Relaxed point defects in Na2Zn3Sn2S8 (P-4)

Each is one defect in a periodic cell, named by the atoms that it adds and removes. Nearby atoms may have rearranged, and its site needn't be the most stable one. Unless it was free, the lattice is the bulk crystal's, which may come from another functional.

Na in place of one Zn atom (Na9S32Sn8Zn11, charge -1), relaxed in r2SCAN:
60
Lattice="10.86 0 0 0 10.86 0 0 0 12.01" pbc="T T T"
Na 5.449 5.435 0.024
Na 8.139 8.109 0.021
Na 2.714 8.18 0.025
Na 5.404 10.852 0.024
S 1.518 1.177 1.662
S 9.35 4.232 1.668
S 6.745 1.35 1.935
S 4.109 4.073 1.934
S 1.367 6.812 1.949
S 6.679 6.873 1.921
S 4.186 9.404 1.921
S 9.491 9.466 1.947
Na 0.007 2.706 3.235
Sn 8.106 5.458 3.236
Sn 2.762 10.82 3.237
Zn 5.427 2.713 3.329
Zn 0.001 8.142 3.333
Sn 2.766 5.457 3.386
Zn 5.434 8.14 3.391
Sn 8.096 10.827 3.384
S 4.129 1.327 4.718
S 6.729 4.099 4.717
S 9.536 6.762 4.716
S 1.326 9.525 4.716
S 4.187 6.798 4.806
S 6.671 9.491 4.807
S 9.47 1.179 4.879
S 1.389 4.248 4.88
Zn 2.747 2.749 5.964
Zn 8.109 2.673 5.964
Zn 8.142 8.128 5.998
Zn 2.714 8.151 6.001
S 9.486 4.108 7.25
S 1.378 1.309 7.253
S 6.738 1.289 7.289
S 4.122 4.128 7.288
S 1.337 6.729 7.266
S 6.78 6.717 7.294
S 9.521 9.547 7.262
S 4.082 9.562 7.292
Zn 2.713 0.007 8.687
Sn 0 2.707 8.662
Sn 5.431 2.708 8.722
Zn 2.721 5.428 8.656
Zn 8.154 5.411 8.684
Sn 0.002 8.141 8.692
Sn 5.43 8.139 8.709
Zn 8.143 10.852 8.655
S 4.047 1.321 10.119
S 9.487 1.312 10.069
S 1.367 4.113 10.064
S 6.808 4.106 10.116
S 4.043 6.748 10.11
S 9.485 6.75 10.094
S 1.373 9.534 10.096
S 6.814 9.536 10.107
Na 8.096 2.655 11.982
Na 2.747 2.776 11.981
Na 0.057 5.494 11.989
Na 10.795 10.79 11.989

Zn in place of one S atom (Na8S31Sn8Zn13, charge +2), relaxed in r2SCAN:
60
Lattice="10.86 0 0 0 10.86 0 0 0 12.01" pbc="T T T"
Na 8.11 2.648 0.029
Na 0.08 5.289 0.015
Na 8.187 8.076 0.02
Na 5.441 10.842 0.035
Na 10.791 10.842 0.034
Na 2.784 2.644 0.118
Na 5.438 5.44 0.063
Na 2.687 8.165 0.079
S 1.303 1.36 1.945
S 9.534 4.015 1.946
S 6.718 1.381 1.992
S 4.111 4.05 1.988
S 1.287 6.773 1.955
S 6.759 6.817 1.98
S 4.109 9.457 1.975
S 9.504 9.451 1.969
Sn 2.722 0.002 3.349
Zn 10.771 2.61 3.334
Sn 8.084 5.348 3.314
Sn 2.756 5.481 3.337
Zn 0.047 8.207 3.332
Zn 5.423 2.694 3.431
Zn 5.442 8.154 3.4
Sn 8.116 10.845 3.364
S 1.325 4.012 4.745
S 9.511 6.808 4.75
S 4.113 1.326 4.811
S 9.564 1.291 4.812
S 6.722 4.084 4.836
S 4.147 6.761 4.825
S 1.273 9.545 4.791
S 6.702 9.524 4.82
Zn 8.144 2.661 6.038
Zn 2.766 8.236 5.959
Zn 10.804 5.359 6.064
Zn 8.08 8.18 6.119
Zn 2.668 2.561 6.153
S 6.773 1.265 7.313
S 4.11 4.043 7.264
S 6.737 6.729 7.332
S 1.378 6.764 7.326
S 4.071 9.584 7.327
S 9.534 9.553 7.299
S 1.216 1.329 7.393
S 9.498 4.048 7.406
Zn 3.094 5.654 8.445
Zn 2.654 0.046 8.674
Zn 8.224 0.079 8.737
Zn 8.104 5.44 8.719
Sn 5.475 2.679 8.767
Sn 5.466 8.228 8.759
Sn 10.808 8.209 8.814
Sn 0.308 2.906 9.137
S 4.002 1.357 10.133
S 9.506 1.353 10.15
S 6.795 4.125 10.149
S 9.581 6.628 10.134
S 4.049 6.78 10.14
S 1.399 9.526 10.148
S 6.882 9.556 10.146

Zn in place of one S atom (Na8S31Sn8Zn13, charge +4), loosely relaxed in r2SCAN:
60
Lattice="10.86 0 0 0 10.86 0 0 0 12.01" pbc="T T T"
Na 10.828 0.009 0.085
Na 8.109 2.725 0.084
Na 5.448 5.501 0.075
Na 8.274 8.042 0.06
Na 2.715 8.206 0.087
Na 5.48 10.832 0.097
Na 0.072 5.392 0.186
Na 2.911 2.536 0.272
S 1.277 1.384 2.002
S 6.774 1.395 2.012
S 9.521 4.038 2.001
S 4.145 4.107 1.989
S 1.324 6.863 2.002
S 6.755 6.89 1.993
S 4.108 9.485 2.003
S 9.528 9.488 2.005
Sn 8.055 5.403 3.312
Sn 2.805 5.549 3.328
Sn 2.717 0.014 3.37
Zn 10.763 2.641 3.374
Zn 5.428 2.713 3.386
Zn 5.438 8.198 3.434
Zn 0.058 8.251 3.377
Sn 8.118 10.834 3.401
S 1.357 4.048 4.724
S 4.176 1.32 4.797
S 6.616 4.183 4.815
S 9.516 6.819 4.768
S 1.265 9.589 4.842
S 9.527 1.358 4.879
S 4.17 6.786 4.867
S 6.701 9.55 4.875
Zn 7.936 2.684 5.891
Zn 2.776 8.268 5.948
Zn 2.815 2.72 5.987
Zn 0.013 5.411 6.005
Zn 8.089 8.178 6.106
S 1.543 1.214 7.26
S 6.742 1.278 7.323
S 4.153 4.086 7.28
S 9.436 4.075 7.304
S 6.789 6.702 7.346
S 1.379 6.786 7.323
S 4.135 9.57 7.333
S 9.515 9.571 7.341
Sn 10.481 2.088 8.189
Zn 3.139 5.729 8.391
Zn 8.002 10.752 8.727
Sn 5.458 2.693 8.798
Zn 8.068 5.48 8.838
Sn 5.471 8.161 8.769
Sn 10.821 8.196 8.826
Zn 2.815 10.763 8.821
S 9.414 1.285 10.079
S 9.658 6.568 10.145
S 4.029 6.782 10.145
S 4.02 1.359 10.182
S 6.801 4.111 10.188
S 6.846 9.462 10.22
S 1.363 9.558 10.175

Zn in place of one S atom (Na8S31Sn8Zn13, charge -2), loosely relaxed in r2SCAN:
60
Lattice="10.86 0 0 0 10.86 0 0 0 12.01" pbc="T T T"
Na 10.784 0.2 0.003
Na 2.711 2.698 0.039
Na 5.315 5.567 0.039
Na 5.483 0.009 0.063
Na 7.891 2.774 0.169
S 1.179 6.81 1.748
S 4.147 9.177 1.681
S 4.12 4.07 1.938
S 6.916 6.723 1.863
S 9.45 9.591 1.881
S 1.515 1.208 1.994
S 9.628 3.898 1.959
S 6.512 1.472 2.135
Sn 2.647 5.52 3.159
Zn 5.49 8.053 3.188
Zn 10.784 8.158 3.226
Sn 8.078 0.094 3.323
Sn 8.264 5.357 3.317
Zn 0.182 2.549 3.35
Sn 3.008 10.608 3.397
Zn 5.159 2.831 3.748
S 4.096 6.774 4.636
S 1.233 9.362 4.646
S 1.362 4.154 4.681
S 9.576 6.817 4.72
S 6.668 9.504 4.684
S 9.544 1.353 4.779
S 6.796 4.198 4.789
Zn 4.301 1.084 5.277
Zn 3.178 3.204 5.776
Zn 2.618 8.069 5.95
Zn 8.12 8.168 5.986
Zn 8.159 2.792 6.053
S 2.342 1.205 6.606
S 6.609 1.365 7.223
S 4.135 9.37 7.217
S 1.267 6.729 7.319
S 6.862 6.687 7.274
S 9.397 9.659 7.272
S 9.53 4.065 7.355
S 4.163 4.461 7.423
Zn 2.951 0.104 8.521
Sn 10.828 2.224 8.622
Sn 0.001 8.297 8.642
Sn 5.443 2.882 8.741
Zn 8.286 5.431 8.688
Sn 5.365 7.934 8.692
Zn 2.48 5.331 8.834
Zn 7.948 10.819 8.777
S 1.355 9.847 9.915
S 4.153 1.377 10.103
S 1.264 3.913 10.132
S 9.565 6.88 10.098
S 6.622 9.411 10.091
S 6.808 4.276 10.157
S 3.861 6.744 10.151
S 9.017 1.255 10.313
Na 2.466 8.285 11.845
Na 10.762 5.278 11.919
Na 8.15 8.227 11.961

Zn in place of one S atom (Na8S31Sn8Zn13, charge -4), relaxed in r2SCAN:
60
Lattice="10.86 0 0 0 10.86 0 0 0 12.01" pbc="T T T"
Na 5.32 5.509 0.021
Na 2.485 8.573 0.192
Na 2.288 2.934 0.587
S 10.522 3.303 0.948
S 6.686 1.513 1.823
S 6.874 6.716 1.849
S 9.577 9.596 1.79
S 1.265 6.809 1.897
S 4.335 9.413 1.937
S 4.12 4.122 1.999
S 1.546 0.935 2.119
Zn 0.148 2.613 3.057
Sn 8.12 0.074 3.163
Sn 8.402 5.107 3.153
Zn 5.619 7.967 3.258
Zn 10.772 8.186 3.308
Zn 5.445 2.778 3.435
Sn 2.669 5.471 3.361
Sn 2.98 10.629 3.518
S 9.501 1.489 4.524
S 6.748 9.54 4.628
S 1.316 3.97 4.672
S 9.563 6.842 4.711
S 6.609 4.199 4.792
S 4.147 6.77 4.772
S 1.388 9.33 4.807
S 4.234 1.332 4.853
Zn 8.026 2.78 5.919
Zn 8.123 8.134 5.894
Zn 2.678 2.567 6.125
Zn 2.749 8.044 6.179
S 1.074 1.161 7.066
S 6.829 1.247 7.1
S 9.4 4.199 7.123
S 9.521 9.459 7.208
S 6.648 6.891 7.273
S 3.91 9.689 7.427
S 1.546 6.586 7.554
S 3.868 3.767 7.738
Zn 8.228 0.083 8.492
Sn 0.03 2.878 8.635
Zn 8.025 5.378 8.557
Zn 2.237 0.019 8.726
Sn 10.751 7.981 8.656
Sn 5.492 8.418 8.749
Sn 5.576 2.285 9.088
Zn 2.816 5.739 9.447
Zn 2.418 3.449 9.708
S 9.347 1.447 9.911
S 6.705 4.346 10.072
S 9.422 6.576 10.058
S 0.997 9.449 10.142
S 6.892 9.786 10.111
S 4.188 7.317 10.414
S 2.788 1.334 10.559
Na 0.472 5.377 11.567
Na 5.09 0.317 11.822
Na 0.087 0.635 11.875
Na 8.158 2.926 11.864
Na 8.141 8.148 11.955

Zn in place of one S atom (Na8S31Sn8Zn13, charge +3, atomic moments summing to 0.6 μB), relaxed in r2SCAN:
60
Lattice="10.86 0 0 0 10.86 0 0 0 12.01" pbc="T T T"
Na 8.199 8.062 0.025
Na 5.426 10.853 0.035
Na 8.082 2.681 0.065
Na 5.438 5.453 0.067
Na 2.705 8.175 0.078
Na 10.804 10.835 0.064
Na 2.851 2.601 0.212
Na 0.015 5.41 0.171
S 1.301 1.353 1.965
S 6.718 1.377 1.996
S 9.518 4.007 1.976
S 4.137 4.074 2.011
S 1.325 6.829 2.003
S 6.76 6.829 1.988
S 9.505 9.449 1.977
S 4.122 9.457 1.979
Zn 10.769 2.602 3.342
Sn 8.075 5.362 3.324
Sn 2.736 10.855 3.349
Zn 5.433 2.697 3.431
Sn 2.78 5.499 3.353
Zn 0.051 8.241 3.361
Zn 5.446 8.161 3.413
Sn 8.11 10.836 3.363
S 1.326 4.017 4.739
S 4.142 1.311 4.807
S 9.562 1.283 4.817
S 6.697 4.113 4.846
S 9.521 6.814 4.755
S 6.702 9.531 4.834
S 1.28 9.579 4.824
S 4.167 6.764 4.852
Zn 8.087 2.634 5.967
Zn 10.823 5.378 6.044
Zn 2.776 8.247 5.95
Zn 2.713 2.599 6.076
Zn 8.089 8.185 6.106
S 1.292 1.259 7.311
S 6.767 1.261 7.307
S 4.118 4.041 7.257
S 6.749 6.74 7.332
S 1.387 6.764 7.322
S 9.546 9.549 7.309
S 4.097 9.59 7.317
S 9.437 4.066 7.352
Zn 3.173 5.721 8.387
Zn 8.167 0.012 8.699
Zn 2.7 10.844 8.707
Sn 5.466 2.672 8.766
Zn 8.07 5.464 8.752
Sn 5.487 8.24 8.759
Sn 10.82 8.191 8.818
Sn 0.065 2.674 8.852
S 3.964 1.38 10.132
S 9.612 6.585 10.131
S 4.073 6.804 10.129
S 9.442 1.319 10.161
S 6.789 4.113 10.15
S 1.384 9.535 10.158
S 6.89 9.56 10.167

Zn in place of one S atom (Na8S31Sn8Zn13, charge +1, atomic moments summing to 0.7 μB), loosely relaxed in r2SCAN:
60
Lattice="10.86 0 0 0 10.86 0 0 0 12.01" pbc="T T T"
Na 10.787 0.009 0.039
Na 8.114 2.668 0.027
Na 0.091 5.25 0.032
Na 5.454 5.438 0.035
Na 8.172 8.073 0.025
Na 5.404 10.849 0.017
Na 2.725 2.657 0.083
Na 2.714 8.152 0.064
S 1.297 1.372 1.953
S 6.723 1.37 1.974
S 4.098 4.046 1.962
S 9.531 4.008 1.952
S 1.293 6.771 1.957
S 6.755 6.803 1.979
S 4.112 9.454 1.962
S 9.506 9.45 1.973
Zn 10.767 2.613 3.345
Sn 8.09 5.348 3.32
Sn 2.756 5.472 3.335
Zn 0.047 8.203 3.338
Sn 2.719 10.853 3.334
Zn 5.424 2.691 3.4
Zn 5.44 8.151 3.385
Sn 8.115 10.84 3.367
S 1.323 4.008 4.734
S 4.102 1.336 4.785
S 9.556 1.293 4.807
S 6.72 4.071 4.82
S 4.161 6.756 4.797
S 9.511 6.8 4.755
S 1.286 9.542 4.787
S 6.694 9.512 4.802
Zn 2.76 8.205 5.967
Zn 8.151 2.665 6.063
Zn 10.827 5.372 6.069
Zn 8.088 8.21 6.145
Zn 2.676 2.567 6.163
S 4.14 4.03 7.245
S 9.509 9.615 7.248
S 6.767 1.277 7.3
S 1.411 6.728 7.281
S 6.744 6.73 7.331
S 4.06 9.573 7.328
S 1.232 1.328 7.391
S 9.503 4.066 7.405
Zn 3.113 5.659 8.374
Zn 2.661 0.055 8.708
Zn 8.226 0.067 8.694
Sn 5.484 2.681 8.786
Zn 8.112 5.451 8.755
Sn 5.468 8.223 8.756
Sn 10.792 8.243 8.93
Sn 0.286 2.88 9.132
S 9.473 1.348 10.144
S 3.994 1.373 10.144
S 4.048 6.754 10.112
S 6.867 9.565 10.145
S 6.815 4.119 10.152
S 9.486 6.519 10.263
S 1.508 9.656 10.264

Zn in place of one S atom (Na8S31Sn8Zn13, charge -1, atomic moments summing to 0.6 μB), relaxed in r2SCAN:
60
Lattice="10.86 0 0 0 10.86 0 0 0 12.01" pbc="T T T"
Na 2.635 2.714 0.02
Na 7.991 2.839 0.052
Na 5.261 5.457 0.084
S 1.307 6.749 1.808
S 4.114 9.326 1.752
S 6.731 1.361 1.944
S 6.798 6.753 1.878
S 9.543 9.469 1.877
S 1.382 1.278 1.959
S 4.122 3.9 2.001
S 9.564 3.99 1.951
Sn 2.736 5.438 3.232
Zn 5.42 8.114 3.211
Zn 0.066 2.604 3.322
Sn 8.185 5.412 3.318
Zn 0.046 8.111 3.269
Sn 8.184 10.856 3.291
Sn 2.976 10.844 3.387
Zn 5.463 2.595 3.494
S 1.238 4.195 4.686
S 4.145 6.748 4.681
S 9.537 6.834 4.723
S 1.316 9.411 4.655
S 6.662 9.551 4.683
S 9.543 1.341 4.777
S 6.736 4.122 4.751
Zn 4.667 1.124 5.432
Zn 2.662 8.073 5.949
Zn 8.151 2.782 6.026
Zn 8.085 8.175 5.994
Zn 2.612 3.275 6.22
S 2.594 1.095 6.516
S 6.562 1.372 7.186
S 9.395 9.662 7.242
S 9.514 4.065 7.321
S 6.845 6.662 7.263
S 1.272 6.753 7.308
S 4.168 9.331 7.253
S 4.09 4.475 7.413
Zn 2.949 0.049 8.551
Sn 10.852 2.266 8.582
Sn 10.837 8.29 8.632
Sn 5.401 2.89 8.727
Zn 8.286 5.429 8.669
Sn 5.387 7.899 8.727
Zn 7.982 10.77 8.763
Zn 2.451 5.423 8.89
S 1.336 9.833 9.907
S 4.102 1.4 10.087
S 1.216 3.966 10.128
S 6.763 4.291 10.118
S 9.541 6.876 10.085
S 6.649 9.411 10.088
S 9.064 1.305 10.193
S 3.869 6.76 10.21
Na 2.483 8.336 11.907
Na 10.721 0.177 11.973
Na 10.788 5.359 11.956
Na 8.111 8.179 11.987
Na 5.439 10.854 12.001

Zn in place of one S atom (Na8S31Sn8Zn13, charge -3, atomic moments summing to 0.5 μB), relaxed in r2SCAN:
60
Lattice="10.86 0 0 0 10.86 0 0 0 12.01" pbc="T T T"
Na 5.403 5.553 0.053
Na 2.554 8.509 0.173
Na 2.316 2.913 0.57
S 10.57 3.297 0.909
S 9.585 9.62 1.822
S 6.69 1.527 1.862
S 1.268 6.839 1.914
S 6.912 6.755 1.874
S 4.13 4.148 1.981
S 4.339 9.406 1.963
S 1.571 0.957 2.118
Zn 0.149 2.62 3.036
Sn 8.125 0.086 3.196
Sn 8.43 5.131 3.161
Zn 5.644 7.982 3.287
Zn 10.774 8.213 3.335
Zn 5.453 2.811 3.447
Sn 2.679 5.488 3.35
Sn 2.99 10.653 3.527
S 9.525 1.503 4.538
S 1.291 4.008 4.659
S 9.562 6.856 4.731
S 6.737 9.572 4.662
S 6.638 4.221 4.801
S 4.153 6.769 4.778
S 1.371 9.395 4.818
S 4.224 1.372 4.878
Zn 8.045 2.784 5.915
Zn 8.11 8.148 5.898
Zn 2.618 2.612 6.067
Zn 2.734 8.067 6.117
S 1.074 1.221 7.139
S 6.824 1.279 7.129
S 9.416 4.192 7.165
S 9.495 9.488 7.22
S 6.645 6.872 7.269
S 1.412 6.596 7.384
S 3.901 9.648 7.427
S 3.892 3.797 7.729
Zn 8.161 0.034 8.52
Zn 8.033 5.423 8.56
Sn 10.786 2.852 8.718
Sn 10.742 8.017 8.654
Zn 2.267 10.85 8.728
Sn 5.425 8.326 8.764
Zn 2.896 5.634 8.888
Sn 5.694 2.292 9.175
Zn 2.405 3.273 9.563
S 9.279 1.387 9.975
S 6.774 4.369 10.111
S 9.431 6.616 10.061
S 1.035 9.439 10.146
S 6.774 9.729 10.138
S 4.039 7.049 10.277
S 2.87 1.29 10.564
Na 0.407 5.466 11.653
Na 5.106 0.315 11.928
Na 0.069 0.58 11.926
Na 8.162 2.946 11.959
Na 8.17 8.195 11.977

Zn in place of one Na atom (Na7S32Sn8Zn13, charge +1), relaxed in r2SCAN:
60
Lattice="10.86 0 0 0 10.86 0 0 0 12.01" pbc="T T T"
Na 8.085 2.768 0.012
Na 0.001 5.43 0.003
Na 2.775 8.094 0.006
S 1.243 1.286 1.661
S 9.615 9.574 1.659
S 6.722 1.411 1.894
S 4.113 4.056 1.942
S 9.51 4.075 1.887
S 1.352 6.79 1.884
S 6.746 6.806 1.943
S 4.137 9.45 1.89
Sn 8.172 0.036 3.209
Zn 10.832 2.711 3.223
Zn 0.031 8.158 3.222
Sn 2.69 10.828 3.205
Sn 2.712 5.431 3.337
Sn 8.15 5.436 3.339
Zn 5.43 2.725 3.361
Zn 5.432 8.139 3.36
S 4.05 1.323 4.671
S 9.613 1.317 4.661
S 1.265 4.03 4.689
S 9.596 6.843 4.685
S 6.802 9.547 4.676
S 1.248 9.553 4.665
S 6.765 4.062 4.782
S 4.096 6.806 4.779
Zn 2.654 2.661 6.003
Zn 8.197 2.657 6.001
Zn 2.662 8.201 5.998
Zn 8.203 8.2 6.002
S 4.06 4.089 7.222
S 6.811 6.766 7.227
S 1.314 1.242 7.343
S 6.844 1.264 7.323
S 9.541 4.048 7.338
S 1.323 6.803 7.332
S 4.025 9.592 7.315
S 9.554 9.61 7.341
Zn 2.729 5.426 8.639
Zn 8.142 5.43 8.647
Sn 5.434 2.707 8.667
Sn 5.431 8.147 8.665
Zn 2.714 0.029 8.778
Sn 0.039 2.684 8.799
Sn 10.831 8.17 8.797
Zn 8.161 10.828 8.781
S 4.078 1.346 10.12
S 1.406 4.142 10.111
S 6.804 4.114 10.06
S 4.062 6.741 10.058
S 9.461 6.721 10.116
S 6.783 9.515 10.117
S 9.576 1.244 10.348
S 1.285 9.621 10.346
Na 5.43 0.002 12.007
Na 2.762 2.777 11.988
Na 5.43 5.43 12.006
Na 8.09 8.089 11.987
Zn 0 10.858 12.007

Zn in place of one Sn atom (Na8S32Sn7Zn13, charge -2), relaxed in r2SCAN:
60
Lattice="10.86 0 0 0 10.86 0 0 0 12.01" pbc="T T T"
S 1.322 1.378 1.903
S 6.752 1.389 1.9
S 4.1 4.037 1.9
S 9.535 4.049 1.902
S 1.314 6.796 1.901
S 6.755 6.805 1.901
S 4.1 9.482 1.903
S 9.541 9.491 1.9
Sn 2.713 0.016 3.318
Sn 8.154 0.021 3.31
Zn -0.001 2.714 3.338
Zn 5.429 2.714 3.335
Sn 2.703 5.41 3.311
Sn 8.146 5.416 3.317
Zn 0 8.145 3.317
Zn 5.43 8.144 3.32
S 4.113 1.369 4.736
S 9.55 1.354 4.744
S 1.297 4.084 4.745
S 6.737 4.07 4.735
S 4.116 6.784 4.722
S 9.554 6.789 4.725
S 1.298 9.509 4.728
S 6.736 9.514 4.722
Zn 2.709 8.15 6.039
Zn 8.144 8.141 6.037
Zn 2.647 2.662 6.125
Zn 8.205 2.763 6.125
S 1.277 1.331 7.32
S 6.774 1.289 7.272
S 4.09 4.134 7.265
S 9.582 4.093 7.315
S 1.349 6.721 7.274
S 6.777 6.715 7.267
S 4.081 9.576 7.265
S 9.507 9.564 7.275
Zn 2.639 0.079 8.621
Zn 8.219 5.345 8.617
Sn 5.428 2.711 8.691
Zn 2.643 5.331 8.745
Sn -0.001 8.142 8.693
Sn 5.427 8.144 8.678
Zn 8.221 0.092 8.756
Zn 0 2.714 8.75
S 4.074 1.295 10.092
S 9.512 1.348 10.107
S 1.352 4.081 10.101
S 6.784 4.128 10.087
S 4.058 6.751 10.076
S 9.459 6.77 10.089
S 1.398 9.512 10.091
S 6.802 9.532 10.075
Na 10.834 0.03 11.94
Na 2.674 2.742 11.93
Na 8.175 2.689 11.934
Na 0.02 5.395 11.936
Na 5.403 5.429 11.985
Na 2.714 8.117 11.982
Na 8.144 8.17 11.982
Na 5.452 10.856 11.986

Sn in place of one S atom (Na8S31Sn9Zn12, charge -2), relaxed in r2SCAN:
60
Lattice="10.86 0 0 0 10.86 0 0 0 12.01" pbc="T T T"
Na 2.715 2.752 0.025
Na 10.839 5.469 0.005
Na 5.43 5.193 0.201
S 6.94 1.251 1.76
S 1.193 1.364 1.806
S 9.588 9.304 1.813
S 4.014 9.437 1.792
S 9.527 4.093 1.919
S 1.422 6.65 1.901
S 6.734 6.79 1.905
S 4.177 3.766 2.127
Zn 5.367 8.198 3.222
Sn 8.286 10.756 3.231
Sn 2.642 0.015 3.293
Zn 0.038 2.727 3.293
Sn 8.157 5.476 3.33
Zn 0.045 7.97 3.254
Zn 5.799 2.464 3.382
Sn 2.819 5.34 3.372
S 1.133 9.431 4.615
S 6.809 9.471 4.645
S 9.569 1.35 4.695
S 6.782 4.098 4.726
S 4.155 6.841 4.73
S 1.267 4.126 4.766
S 9.587 6.755 4.759
Sn 4.333 1.244 5.147
Zn 2.717 8.339 5.885
Zn 8.199 2.764 6.006
Zn 8.123 8.091 6.064
Zn 2.642 2.843 6.181
S 4.091 10.078 6.709
S 1.204 1.385 7.268
S 6.777 1.436 7.319
S 9.543 4.159 7.304
S 6.808 6.705 7.301
S 1.484 6.861 7.318
S 9.462 9.626 7.251
S 3.997 4.335 7.416
Zn 2.801 0.153 8.444
Sn 0.061 8.281 8.636
Sn 5.442 2.913 8.732
Zn 8.202 5.561 8.671
Sn 5.034 8.063 8.671
Zn 7.978 10.736 8.726
Sn 10.712 2.647 8.769
Zn 2.615 5.469 8.931
S 4.062 1.427 10.025
S 1.534 9.666 9.956
S 9.348 1.203 10.126
S 6.917 4.194 10.142
S 9.607 6.872 10.082
S 6.683 9.451 10.08
S 1.217 4.016 10.176
S 3.938 6.427 10.492
Na 8.021 8.119 11.919
Na 5.375 10.83 11.93
Na 10.854 10.775 11.919
Na 8.251 2.744 11.982
Na 2.616 8.123 11.964

Sn in place of one Na atom (Na7S32Sn9Zn12, charge +3), loosely relaxed in r2SCAN:
60
Lattice="10.86 0 0 0 10.86 0 0 0 12.01" pbc="T T T"
Na 0.006 5.425 0.01
Na 5.431 5.429 0.001
Na 2.857 8.007 0.043
Na 8.005 2.858 0.058
S 1.293 1.331 1.642
S 9.551 9.537 1.639
S 6.686 1.435 1.896
S 9.499 4.093 1.897
S 1.356 6.785 1.888
S 4.165 9.434 1.888
S 4.114 4.061 1.963
S 6.739 6.81 1.96
Sn 8.092 0.104 3.261
Zn 10.742 2.821 3.329
Zn 0.111 8.058 3.32
Sn 2.763 10.768 3.255
Zn 5.431 2.766 3.387
Sn 2.722 5.433 3.351
Sn 8.13 5.443 3.357
Zn 5.427 8.11 3.382
S 4.054 1.336 4.681
S 9.627 1.298 4.677
S 1.271 4.046 4.725
S 9.583 6.837 4.713
S 6.793 9.542 4.69
S 1.23 9.575 4.676
S 6.76 4.076 4.812
S 4.099 6.797 4.801
Zn 2.652 2.659 6.012
Zn 8.196 2.658 5.997
Zn 2.661 8.2 5.986
Zn 8.202 8.204 6.009
S 4.069 4.089 7.197
S 6.804 6.76 7.199
S 1.295 1.222 7.335
S 6.828 1.271 7.292
S 9.535 4.052 7.325
S 1.334 6.793 7.316
S 4.047 9.577 7.277
S 9.575 9.629 7.329
Zn 2.763 5.421 8.615
Zn 8.112 5.43 8.619
Sn 5.43 8.123 8.648
Zn 2.833 0.113 8.668
Sn 5.439 2.725 8.652
Sn 0.1 2.759 8.747
Sn 10.769 8.091 8.739
Zn 8.046 10.734 8.676
S 6.806 4.12 10.043
S 4.065 6.731 10.04
S 4.095 1.352 10.109
S 1.433 4.165 10.109
S 9.444 6.688 10.111
S 6.772 9.495 10.108
S 9.539 1.308 10.387
S 1.335 9.557 10.365
Na 2.852 2.845 11.956
Na 8.015 8.007 11.953
Sn 0.002 10.852 12.007
Na 5.438 10.859 11.995

Sn in place of one Na atom (Na7S32Sn9Zn12, charge +1), relaxed in r2SCAN:
60
Lattice="10.86 0 0 0 10.86 0 0 0 12.01" pbc="T T T"
Sn 10.742 0.085 0.008
Na 0.004 5.435 0.001
Na 5.425 5.429 -0.001
Na 2.752 8.118 0.026
S 1.404 1.367 1.935
S 6.772 1.372 1.905
S 4.119 4.036 1.922
S 9.547 4.035 1.906
S 1.342 6.795 1.923
S 6.758 6.791 1.926
S 4.142 9.456 1.924
S 9.514 9.384 1.969
Sn 8.123 0.009 3.343
Zn 5.446 2.711 3.332
Zn 10.847 2.727 3.338
Sn 2.738 5.419 3.326
Sn 8.16 5.419 3.32
Zn 5.445 8.111 3.35
Zn 0.062 8.08 3.39
Sn 2.792 10.815 3.365
S 9.583 1.328 4.739
S 1.304 4.073 4.739
S 6.726 4.09 4.741
S 4.175 1.34 4.768
S 4.136 6.766 4.766
S 9.574 6.751 4.767
S 1.295 9.532 4.761
S 6.723 9.512 4.758
Zn 2.727 2.707 6
Zn 8.146 2.717 5.987
Zn 2.716 8.145 6.011
Zn 8.153 8.138 6.004
S 6.748 1.304 7.222
S 9.512 4.181 7.202
S 1.337 1.285 7.251
S 4.085 4.141 7.253
S 1.345 6.733 7.282
S 6.765 6.735 7.255
S 4.067 9.569 7.287
S 9.535 9.572 7.254
Sn 0.02 2.787 8.606
Zn 8.088 10.837 8.602
Zn 2.737 0.054 8.672
Sn 5.431 2.724 8.674
Zn 2.731 5.429 8.675
Zn 8.135 5.433 8.65
Sn 5.431 8.146 8.694
Sn 10.824 8.121 8.685
S 9.403 1.421 9.964
S 4.062 1.337 10.097
S 1.371 4.114 10.08
S 6.797 4.128 10.068
S 9.468 6.742 10.098
S 4.049 6.759 10.096
S 1.36 9.548 10.14
S 6.816 9.549 10.083
Na 5.428 0 12.005
Na 2.747 2.762 11.986
Na 8.104 2.766 11.994
Na 8.089 8.107 11.993

Sn in place of one Zn atom (Na8S32Sn9Zn11, charge +2), loosely relaxed in r2SCAN:
60
Lattice="10.86 0 0 0 10.86 0 0 0 12.01" pbc="T T T"
Na 10.849 0.01 0.002
Na 8.14 2.717 0.016
Na 5.432 5.424 0.002
S 1.333 1.398 1.926
S 6.749 1.362 1.919
S 4.093 4.029 1.926
S 9.536 4.065 1.92
S 1.303 6.84 1.925
S 6.745 6.811 1.919
S 4.125 9.448 1.92
S 9.541 9.477 1.918
Sn 2.65 10.762 3.25
Zn 10.761 2.654 3.286
Zn 5.524 2.774 3.286
Sn 2.779 5.523 3.253
Sn 8.142 5.451 3.319
Sn 8.146 10.84 3.319
Zn 5.47 8.142 3.359
Zn 10.818 8.149 3.359
S 4.17 1.287 4.703
S 1.253 4.144 4.709
S 9.562 1.328 4.76
S 6.721 4.106 4.76
S 4.151 6.773 4.771
S 9.571 6.756 4.766
S 1.273 9.523 4.775
S 6.716 9.537 4.768
Sn 2.713 2.713 5.991
Zn 8.142 2.714 5.991
Zn 2.712 8.144 6.015
Zn 8.142 8.142 6.003
S 6.771 1.271 7.231
S 9.516 4.153 7.234
S 1.324 6.723 7.245
S 6.756 6.716 7.238
S 4.102 9.564 7.243
S 9.531 9.567 7.236
S 1.298 1.266 7.301
S 4.129 4.158 7.304
Zn 8.146 5.47 8.648
Zn 8.143 10.817 8.645
Sn 5.525 2.644 8.75
Sn 10.764 2.778 8.75
Zn 2.651 5.521 8.717
Sn 5.446 8.141 8.681
Sn 10.839 8.143 8.683
Zn 2.776 10.764 8.718
S 4.038 1.329 10.081
S 9.453 1.305 10.083
S 1.385 4.101 10.081
S 6.831 4.123 10.081
S 4.067 6.745 10.083
S 9.48 6.748 10.083
S 1.358 9.541 10.084
S 6.804 9.541 10.079
Na 2.711 2.717 12
Na 10.856 5.444 12.005
Na 2.712 8.144 11.983
Na 8.139 8.148 12.001
Na 5.424 10.85 12.001
